Relaxed structures: Fd-3m HfMo2(110) on Fm-3m Cu(110)

2 cells of HfMo2(110) on 9 of Cu(110), with [001] along [1-1-4]; the film is strained by +0.5% and +0.5% in the plane and −0.5% along its normal. The learned potential PET-MAD placed the film on the substrate, for up to three pairs of terminations. DFT then relaxed up to 6 Å on each side of the interface, with the rest of the substrate held and the rest of the film rigid, and the same atoms of each slab alone.

The interface (90 Cu, 20 Hf and 40 Mo atoms), relaxed in r2SCAN+rVV10:
150
Lattice="2.5239 7.1388 0 -10.0957 3.5694 0 0 0 38.4" pbc="T T F"
Cu -3.782 1.783 6.951
Cu -1.258 1.783 6.951
Cu -8.83 5.352 6.951
Cu -6.306 5.352 6.951
Cu -3.782 5.352 6.951
Cu -1.258 5.352 6.951
Cu 1.266 5.352 6.951
Cu -6.306 8.921 6.951
Cu -3.782 8.921 6.951
Cu -10.092 3.568 8.086
Cu -7.568 3.568 8.086
Cu -5.044 3.568 8.086
Cu -2.52 3.568 8.086
Cu 0.004 3.568 8.086
Cu -7.568 7.137 8.086
Cu -5.044 7.137 8.086
Cu -2.52 7.137 8.086
Cu 0.004 7.137 8.086
Cu -3.781 1.785 9.384
Cu -1.257 1.785 9.384
Cu -8.829 5.354 9.384
Cu -6.305 5.354 9.384
Cu -3.781 5.354 9.384
Cu -1.257 5.354 9.384
Cu 1.267 5.354 9.384
Cu -6.305 8.924 9.384
Cu -3.781 8.924 9.384
Cu -10.094 3.569 10.619
Cu -7.57 3.569 10.619
Cu -5.046 3.569 10.619
Cu -2.523 3.569 10.619
Cu 0.001 3.569 10.619
Cu -7.57 7.139 10.619
Cu -5.046 7.139 10.619
Cu -2.523 7.139 10.619
Cu 0.001 7.139 10.619
Cu -3.786 1.785 11.857
Cu -1.262 1.785 11.857
Cu -8.834 5.354 11.857
Cu -6.31 5.354 11.857
Cu -3.786 5.354 11.857
Cu -1.262 5.354 11.857
Cu 1.262 5.354 11.857
Cu -6.31 8.924 11.857
Cu -3.786 8.923 11.857
Cu -10.09 3.573 13.098
Cu -5.053 3.573 13.113
Cu -2.532 3.565 13.135
Cu -0.001 3.569 13.106
Cu -7.565 7.143 13.135
Cu -5.045 7.135 13.113
Cu -0.007 7.135 13.098
Cu -7.57 3.576 13.151
Cu -2.528 7.132 13.151
Cu -3.818 1.774 14.404
Cu -1.27 1.785 14.36
Cu -3.781 5.338 14.405
Cu -1.283 5.333 14.4
Cu -8.816 5.375 14.4
Cu -6.318 5.37 14.405
Cu 1.267 5.354 14.36
Cu -6.282 8.934 14.405
Cu -3.788 8.923 14.405
Cu -10.063 3.577 15.558
Cu -5.074 3.577 15.595
Cu -0.003 3.569 15.584
Cu -5.027 7.13 15.595
Cu -0.038 7.131 15.558
Cu -2.563 3.507 15.695
Cu -7.555 3.624 15.741
Cu -2.546 7.083 15.741
Cu -7.538 7.201 15.696
Cu -1.243 1.714 16.84
Cu 1.236 5.424 16.84
Cu -1.357 5.246 16.941
Cu -8.745 5.462 16.942
Cu -3.789 8.922 16.899
Cu -3.836 1.717 16.958
Cu -3.823 5.237 16.992
Cu -6.28 5.469 16.992
Cu -6.266 8.991 16.959
Cu -5.091 3.454 18.007
Cu -0.004 3.569 17.996
Cu -9.991 3.658 17.963
Cu -0.114 7.05 17.963
Cu -5.014 7.253 18.008
Cu -2.38 3.201 18.356
Cu -7.413 3.921 18.419
Cu -2.691 6.786 18.419
Cu -7.725 7.508 18.357
Mo -3.791 8.923 19.801
Hf -0.949 5.118 19.942
Hf -9.157 5.589 19.942
Mo -1.258 8.36 19.866
Mo -6.323 9.486 19.866
Hf -4.034 4.224 20.112
Hf -6.072 6.483 20.112
Mo 1.257 7.138 20.065
Mo -1.891 2.278 21.12
Mo -8.214 8.428 21.12
Mo -6.975 3.902 21.158
Mo -3.131 6.805 21.157
Hf -4.726 2.254 22.505
Mo -0.005 3.569 22.484
Hf -9.789 3.95 22.523
Mo -2.486 4.526 22.537
Mo -7.619 6.181 22.537
Hf -0.317 6.756 22.523
Hf -5.38 8.453 22.505
Mo -5.053 5.353 22.579
Mo -1.891 2.249 23.846
Mo -8.215 8.458 23.846
Mo -6.951 3.985 23.856
Mo -3.155 6.722 23.856
Hf -4.106 4.016 25.172
Hf -0.952 4.907 25.172
Hf -9.154 5.8 25.172
Hf -6 6.691 25.172
Mo 1.257 7.138 25.172
Mo -1.267 8.031 25.173
Mo -3.791 8.922 25.172
Mo -6.315 9.816 25.173
Mo -1.898 2.231 26.497
Mo -6.946 4.016 26.497
Mo -3.16 6.692 26.497
Mo -8.208 8.477 26.497
Hf -4.737 2.233 27.817
Mo -0.003 3.569 27.796
Hf -9.785 4.018 27.817
Mo -2.526 4.461 27.795
Mo -5.051 5.354 27.796
Mo -7.574 6.246 27.795
Hf -0.319 6.696 27.818
Hf -5.367 8.481 27.818
Mo -1.888 2.256 29.128
Mo -6.935 4.04 29.128
Mo -3.165 6.668 29.128
Mo -8.213 8.453 29.128
Hf -4.101 4.024 30.396
Hf -0.951 4.901 30.4
Hf -9.148 5.809 30.396
Hf -5.998 6.686 30.4
Mo 1.261 7.137 30.474
Mo -1.262 8.027 30.475
Mo -3.787 8.922 30.474
Mo -6.31 9.812 30.475
Mo -1.879 2.252 31.561
Mo -6.927 4.036 31.561
Mo -3.162 6.663 31.565
Mo -8.21 8.448 31.565

The strained slab of Fd-3m HfMo2(110) alone (20 Hf and 40 Mo atoms), relaxed in r2SCAN+rVV10:
60
Lattice="2.5239 7.1388 0 -10.0957 3.5694 0 0 0 25.6" pbc="T T F"
Mo -1.325 8.098 7.006
Mo -3.785 8.904 6.998
Mo -6.236 9.762 7.009
Hf -4.136 3.974 7.097
Hf -0.949 4.95 7.108
Hf -9.157 5.749 7.109
Hf -5.971 6.725 7.097
Mo 1.253 7.12 7.076
Mo -1.929 2.167 8.198
Mo -6.957 3.985 8.225
Mo -3.152 6.712 8.227
Mo -8.18 8.533 8.196
Mo -0.009 3.564 9.545
Hf -9.787 3.99 9.55
Mo -2.531 4.448 9.547
Mo -7.58 6.256 9.547
Hf -4.75 2.206 9.556
Mo -5.058 5.348 9.561
Hf -0.322 6.708 9.551
Hf -5.359 8.492 9.555
Mo -1.904 2.225 10.898
Mo -6.943 4.007 10.905
Mo -3.166 6.692 10.905
Mo -8.206 8.474 10.897
Hf -4.108 4.012 12.208
Hf -0.954 4.903 12.208
Hf -9.156 5.797 12.208
Hf -6.002 6.688 12.208
Mo 1.255 7.134 12.207
Mo -1.269 8.028 12.208
Mo -3.793 8.919 12.207
Mo -6.317 9.812 12.208
Mo -1.9 2.227 13.533
Mo -6.948 4.012 13.533
Mo -3.162 6.689 13.532
Mo -8.21 8.474 13.532
Mo -0.005 3.565 14.832
Mo -2.528 4.458 14.831
Mo -5.053 5.35 14.832
Mo -7.576 6.242 14.831
Hf -4.739 2.229 14.853
Hf -9.787 4.014 14.853
Hf -0.321 6.692 14.854
Hf -5.369 8.477 14.854
Mo -1.889 2.252 16.164
Mo -6.937 4.037 16.164
Mo -3.167 6.665 16.163
Mo -8.215 8.449 16.163
Hf -4.102 4.021 17.432
Hf -0.952 4.897 17.435
Hf -9.15 5.805 17.432
Hf -6 6.682 17.435
Mo 1.259 7.134 17.509
Mo -1.264 8.023 17.511
Mo -3.789 8.919 17.509
Mo -6.312 9.808 17.511
Mo -1.881 2.248 18.596
Mo -6.929 4.033 18.596
Mo -3.164 6.659 18.601
Mo -8.212 8.444 18.601

The interface (90 Cu, 20 Hf and 40 Mo atoms), relaxed in r2SCAN+rVV10:
150
Lattice="2.5239 7.1388 0 -10.0957 3.5694 0 0 0 38.4" pbc="T T F"
Cu -3.782 1.783 7.195
Cu -1.258 1.783 7.195
Cu -8.83 5.352 7.195
Cu -6.306 5.352 7.195
Cu -3.782 5.352 7.195
Cu -1.258 5.352 7.195
Cu 1.266 5.352 7.195
Cu -6.306 8.921 7.195
Cu -3.782 8.921 7.195
Cu -10.092 3.568 8.33
Cu -7.568 3.568 8.33
Cu -5.044 3.568 8.33
Cu -2.52 3.568 8.33
Cu 0.004 3.568 8.33
Cu -7.568 7.137 8.33
Cu -5.044 7.137 8.33
Cu -2.52 7.137 8.33
Cu 0.004 7.137 8.33
Cu -3.781 1.785 9.627
Cu -1.257 1.785 9.627
Cu -8.829 5.354 9.627
Cu -6.305 5.354 9.627
Cu -3.781 5.354 9.627
Cu -1.257 5.354 9.627
Cu 1.267 5.354 9.627
Cu -6.305 8.924 9.627
Cu -3.781 8.924 9.627
Cu -10.094 3.569 10.863
Cu -7.57 3.569 10.863
Cu -5.046 3.569 10.863
Cu -2.523 3.569 10.863
Cu 0.001 3.569 10.863
Cu -7.57 7.139 10.863
Cu -5.046 7.139 10.863
Cu -2.523 7.139 10.863
Cu 0.001 7.139 10.863
Cu -3.786 1.785 12.101
Cu -1.262 1.785 12.101
Cu -8.834 5.354 12.101
Cu -6.31 5.354 12.101
Cu -3.786 5.354 12.101
Cu -1.262 5.354 12.101
Cu 1.262 5.354 12.101
Cu -6.31 8.924 12.101
Cu -3.786 8.923 12.101
Cu -7.576 3.57 13.351
Cu -5.043 3.579 13.366
Cu -2.525 3.586 13.375
Cu -0.002 3.569 13.377
Cu -7.574 7.122 13.375
Cu -5.057 7.13 13.365
Cu -2.523 7.138 13.351
Cu 0.005 7.141 13.375
Cu 2.514 7.137 13.374
Cu -3.772 1.793 14.618
Cu -1.278 1.803 14.627
Cu -8.858 5.33 14.633
Cu -6.311 5.323 14.635
Cu 1.27 5.335 14.628
Cu -3.792 5.384 14.633
Cu -1.245 5.375 14.634
Cu -6.332 8.917 14.615
Cu -3.789 8.924 14.569
Cu -0.031 0.01 15.9
Cu -7.597 3.531 15.857
Cu -4.979 3.549 15.891
Cu -0.006 3.567 15.912
Cu -2.491 3.662 15.894
Cu -7.617 7.043 15.893
Cu 0.018 7.129 15.901
Cu -5.128 7.162 15.886
Cu -2.508 7.176 15.852
Cu -3.791 8.921 16.971
Cu -3.557 1.849 17.09
Cu -1.201 1.808 17.123
Cu -6.248 5.163 17.148
Cu 1.183 5.328 17.122
Cu -3.859 5.552 17.143
Cu -6.559 8.858 17.081
Cu -8.799 5.247 17.195
Cu -1.31 5.456 17.194
Cu -7.723 3.053 18.35
Cu -2.392 7.635 18.346
Cu -2.647 3.939 18.398
Cu -7.475 6.774 18.398
Cu -4.977 3.175 18.513
Cu -0.012 3.568 18.454
Cu -5.145 7.533 18.506
Cu 0.002 0.245 18.607
Cu -0.017 6.9 18.599
Mo -1.881 2.054 19.657
Mo -6.64 4.694 19.704
Mo -3.497 6.01 19.706
Mo -8.243 8.658 19.658
Mo -3.801 8.921 20.594
Hf -0.98 4.876 20.807
Hf -9.148 5.836 20.81
Mo -1.401 7.961 20.778
Mo -6.202 9.887 20.781
Mo 1.246 7.14 20.946
Hf -6.007 6.838 21.048
Hf -4.123 3.868 21.051
Mo -6.964 4.043 22.11
Mo -3.165 6.665 22.109
Mo -1.889 2.213 22.201
Mo -8.239 8.497 22.201
Hf -4.762 2.188 23.495
Mo -0.016 3.57 23.492
Hf -9.784 4.018 23.504
Mo -2.537 4.46 23.535
Mo -7.592 6.248 23.535
Hf -0.345 6.691 23.504
Hf -5.367 8.52 23.495
Mo -5.064 5.354 23.557
Mo -1.91 2.231 24.826
Mo -6.957 4.016 24.826
Mo -3.172 6.693 24.826
Mo -8.219 8.478 24.826
Hf -4.118 4.016 26.151
Hf -0.963 4.907 26.151
Hf -9.166 5.801 26.151
Hf -6.011 6.692 26.151
Mo 1.246 7.138 26.151
Mo -1.278 8.032 26.151
Mo -3.802 8.923 26.151
Mo -6.326 9.816 26.151
Mo -1.904 2.25 27.445
Mo -6.952 4.035 27.445
Mo -3.18 6.673 27.443
Mo -8.228 8.458 27.443
Hf -4.761 2.199 28.765
Mo -0.018 3.566 28.82
Hf -9.809 3.984 28.765
Mo -2.539 4.462 28.821
Mo -5.066 5.35 28.82
Mo -7.587 6.247 28.821
Hf -0.319 6.728 28.767
Hf -5.366 8.512 28.767
Mo -1.914 2.222 30.179
Mo -6.962 4.007 30.179
Mo -3.161 6.699 30.18
Mo -8.209 8.484 30.18
Hf -4.143 3.948 31.266
Hf -0.937 4.97 31.266
Hf -9.191 5.733 31.266
Hf -5.985 6.754 31.266
Mo 1.259 7.129 31.294
Mo -1.271 8.034 31.304
Mo -3.789 8.914 31.294
Mo -6.319 9.818 31.304

The strained slab of Fd-3m HfMo2(110) alone (20 Hf and 40 Mo atoms), relaxed in r2SCAN+rVV10:
60
Lattice="2.5239 7.1388 0 -10.0957 3.5694 0 0 0 25.6" pbc="T T F"
Mo -1.89 2.286 7.029
Mo -6.938 4.07 7.028
Mo -3.193 6.629 7.028
Mo -8.241 8.414 7.028
Mo 1.242 7.136 8.059
Mo -1.283 8.027 8.058
Mo -3.806 8.921 8.059
Mo -6.33 9.812 8.058
Hf -4.119 4.021 8.213
Hf -0.97 4.896 8.213
Hf -9.167 5.806 8.213
Hf -6.018 6.681 8.212
Mo -1.91 2.238 9.441
Mo -6.958 4.023 9.441
Mo -3.179 6.679 9.441
Mo -8.227 8.464 9.441
Hf -4.758 2.215 10.754
Mo -0.021 3.566 10.804
Hf -9.806 3.999 10.754
Mo -2.545 4.459 10.804
Mo -5.069 5.351 10.804
Mo -7.593 6.244 10.804
Hf -0.332 6.703 10.754
Hf -5.38 8.488 10.754
Mo -1.914 2.228 12.094
Mo -6.962 4.013 12.094
Mo -3.176 6.69 12.094
Mo -8.224 8.475 12.094
Hf -4.122 4.013 13.419
Hf -0.968 4.904 13.419
Hf -9.17 5.798 13.419
Hf -6.016 6.689 13.419
Mo 1.241 7.135 13.418
Mo -1.283 8.028 13.419
Mo -3.807 8.92 13.418
Mo -6.331 9.813 13.419
Mo -1.909 2.247 14.713
Mo -6.957 4.032 14.713
Mo -3.185 6.67 14.711
Mo -8.233 8.454 14.711
Hf -4.766 2.196 16.033
Hf -9.814 3.981 16.033
Hf -0.323 6.725 16.035
Hf -5.371 8.509 16.035
Mo -0.022 3.563 16.088
Mo -2.544 4.459 16.089
Mo -5.07 5.347 16.088
Mo -7.592 6.244 16.089
Mo -1.918 2.219 17.447
Mo -6.966 4.004 17.447
Mo -3.166 6.696 17.448
Mo -8.214 8.481 17.448
Hf -4.148 3.945 18.534
Hf -0.941 4.966 18.533
Hf -9.195 5.729 18.534
Hf -5.989 6.751 18.533
Mo 1.254 7.126 18.562
Mo -1.276 8.03 18.571
Mo -3.794 8.911 18.562
Mo -6.324 9.815 18.571

The interface (90 Cu, 20 Hf and 40 Mo atoms), relaxed in r2SCAN+rVV10:
150
Lattice="2.5239 7.1388 0 -10.0957 3.5694 0 0 0 38.4" pbc="T T F"
Cu -3.782 1.783 6.756
Cu -1.258 1.783 6.756
Cu -8.83 5.352 6.756
Cu -6.306 5.352 6.756
Cu -3.782 5.352 6.756
Cu -1.258 5.352 6.756
Cu 1.266 5.352 6.756
Cu -6.306 8.921 6.756
Cu -3.782 8.921 6.756
Cu -10.092 3.568 7.891
Cu -7.568 3.568 7.891
Cu -5.044 3.568 7.891
Cu -2.52 3.568 7.891
Cu 0.004 3.568 7.891
Cu -7.568 7.137 7.891
Cu -5.044 7.137 7.891
Cu -2.52 7.137 7.891
Cu 0.004 7.137 7.891
Cu -3.781 1.785 9.188
Cu -1.257 1.785 9.188
Cu -8.829 5.354 9.188
Cu -6.305 5.354 9.188
Cu -3.781 5.354 9.188
Cu -1.257 5.354 9.188
Cu 1.267 5.354 9.188
Cu -6.305 8.924 9.188
Cu -3.781 8.924 9.188
Cu -10.094 3.569 10.423
Cu -7.57 3.569 10.423
Cu -5.046 3.569 10.423
Cu -2.523 3.569 10.423
Cu 0.001 3.569 10.423
Cu -7.57 7.139 10.423
Cu -5.046 7.139 10.423
Cu -2.523 7.139 10.423
Cu 0.001 7.139 10.423
Cu -3.786 1.785 11.662
Cu -1.262 1.785 11.662
Cu -8.834 5.354 11.662
Cu -6.31 5.354 11.662
Cu -3.786 5.354 11.662
Cu -1.262 5.354 11.662
Cu 1.262 5.354 11.662
Cu -6.31 8.924 11.662
Cu -3.786 8.923 11.662
Cu -7.574 3.572 12.945
Cu -5.041 3.571 12.924
Cu -2.525 3.562 12.933
Cu -0.002 3.574 12.909
Cu -7.574 7.147 12.92
Cu -5.051 7.145 12.923
Cu -2.518 7.144 12.928
Cu -0.003 7.13 12.931
Cu -7.57 10.693 12.94
Cu -3.778 1.78 14.236
Cu -1.257 1.763 14.154
Cu 1.266 5.341 14.212
Cu -8.845 5.354 14.19
Cu -6.313 5.358 14.179
Cu -3.783 5.362 14.174
Cu -1.282 5.352 14.197
Cu -6.295 8.931 14.233
Cu -3.772 8.939 14.15
Cu -5.047 3.596 15.435
Cu -0.043 3.614 15.396
Cu -2.471 7.148 15.448
Cu 0.003 7.083 15.434
Cu -7.552 7.156 15.419
Cu -5.014 7.182 15.422
Cu -2.561 3.536 15.466
Cu -7.595 3.598 15.514
Cu -7.559 10.627 15.478
Cu -1.28 1.734 16.583
Cu -3.797 5.412 16.639
Cu -3.72 8.946 16.586
Cu -8.95 5.497 16.65
Cu -6.318 5.511 16.657
Cu -1.406 5.22 16.759
Cu -3.697 1.856 16.942
Cu 1.381 5.103 16.854
Cu -6.211 8.807 16.922
Cu -0.026 6.749 17.798
Cu -0.155 3.537 17.928
Cu -5.02 3.745 17.89
Cu -7.499 10.552 17.92
Cu -7.639 4.171 17.987
Cu -2.491 7.253 17.954
Cu -5.028 6.984 18.052
Cu -7.86 6.761 18.618
Cu -2.986 4.86 18.902
Mo -4.221 9.356 19.009
Mo -1.628 1.441 19.066
Mo 1.351 5.718 19.985
Hf -5.895 5.185 20.133
Mo -1.155 6.577 20.146
Mo -6.287 8.346 20.065
Hf -4.005 2.497 20.206
Hf -9.063 4.424 20.235
Mo -3.659 7.292 20.277
Hf -0.84 3.591 20.41
Mo -8.056 7.094 21.382
Mo -1.78 0.785 21.457
Mo -6.856 2.564 21.503
Mo -3.07 5.231 21.515
Mo 0.118 2.132 22.832
Mo -4.955 3.885 22.798
Mo -7.466 4.828 22.777
Hf -0.191 5.265 22.825
Hf -5.281 7.02 22.787
Hf -2.118 7.905 22.826
Hf -7.153 9.685 22.756
Mo -2.421 2.995 22.864
Mo -1.779 0.766 24.143
Mo -6.851 2.56 24.137
Mo -8.09 7.033 24.12
Mo -3.056 5.233 24.166
Hf -3.995 2.56 25.458
Hf -0.841 3.451 25.458
Hf -9.043 4.345 25.458
Hf -5.889 5.236 25.458
Mo 1.368 5.682 25.458
Mo -1.156 6.576 25.458
Mo -3.68 7.467 25.458
Mo -6.204 8.361 25.458
Mo -1.781 0.795 26.762
Mo -6.829 2.58 26.762
Mo -3.054 5.228 26.763
Mo -8.102 7.013 26.763
Mo 0.129 2.128 28.1
Mo -2.425 3.032 28.101
Mo -4.919 3.913 28.1
Mo -7.473 4.817 28.101
Hf -0.208 5.236 28.117
Hf -5.256 7.021 28.117
Hf -2.113 7.885 28.074
Hf -7.161 9.67 28.074
Mo -1.795 0.76 29.346
Mo -6.842 2.545 29.346
Mo -3.048 5.221 29.547
Mo -8.096 7.006 29.547
Hf -4.043 2.43 30.647
Hf -9.091 4.215 30.647
Hf -0.867 3.371 30.654
Hf -5.915 5.156 30.654
Mo 1.383 5.578 30.711
Mo -1.22 6.497 30.709
Mo -3.665 7.363 30.711
Mo -6.268 8.282 30.709
Mo -1.822 0.678 31.73
Mo -6.87 2.462 31.73

The strained slab of Fd-3m HfMo2(110) alone (20 Hf and 40 Mo atoms), relaxed in r2SCAN+rVV10:
60
Lattice="2.5239 7.1388 0 -10.0957 3.5694 0 0 0 25.6" pbc="T T F"
Mo -1.784 0.765 6.461
Mo -6.832 2.549 6.461
Mo 1.401 5.674 7.513
Mo -1.177 6.585 7.513
Mo -3.647 7.459 7.513
Mo -6.224 8.369 7.513
Hf -4.007 2.51 7.645
Hf -0.843 3.426 7.639
Hf -9.055 4.295 7.645
Hf -5.891 5.21 7.639
Mo -3.01 5.33 8.743
Mo -8.057 7.115 8.743
Mo -1.774 0.794 8.907
Mo -6.822 2.579 8.907
Hf -0.196 5.258 10.129
Hf -5.244 7.043 10.129
Mo 0.131 2.143 10.172
Mo -2.408 3.04 10.172
Mo -4.917 3.927 10.172
Mo -7.456 4.825 10.172
Hf -2.101 7.901 10.157
Hf -7.148 9.686 10.157
Mo -1.783 0.768 11.514
Mo -6.831 2.553 11.514
Mo -3.038 5.252 11.469
Mo -8.085 7.036 11.469
Hf -3.986 2.571 12.803
Hf -0.831 3.462 12.803
Hf -9.034 4.356 12.803
Hf -5.879 5.247 12.803
Mo 1.378 5.693 12.803
Mo -1.146 6.586 12.804
Mo -3.67 7.478 12.803
Mo -6.194 8.371 12.804
Mo -1.771 0.806 14.107
Mo -6.819 2.59 14.107
Mo -3.045 5.239 14.109
Mo -8.093 7.023 14.109
Mo 0.138 2.139 15.446
Mo -2.415 3.043 15.447
Mo -4.909 3.923 15.446
Mo -7.463 4.828 15.447
Hf -2.104 7.896 15.42
Hf -7.152 9.681 15.42
Hf -0.198 5.247 15.462
Hf -5.246 7.032 15.462
Mo -1.785 0.771 16.691
Mo -6.833 2.555 16.691
Mo -3.038 5.232 16.892
Mo -8.086 7.016 16.892
Hf -4.034 2.441 17.992
Hf -0.857 3.382 18
Hf -9.082 4.225 17.992
Hf -5.905 5.167 18
Mo 1.393 5.589 18.056
Mo -1.211 6.508 18.055
Mo -3.655 7.373 18.056
Mo -6.259 8.293 18.055
Mo -1.812 0.688 19.076
Mo -6.86 2.473 19.076
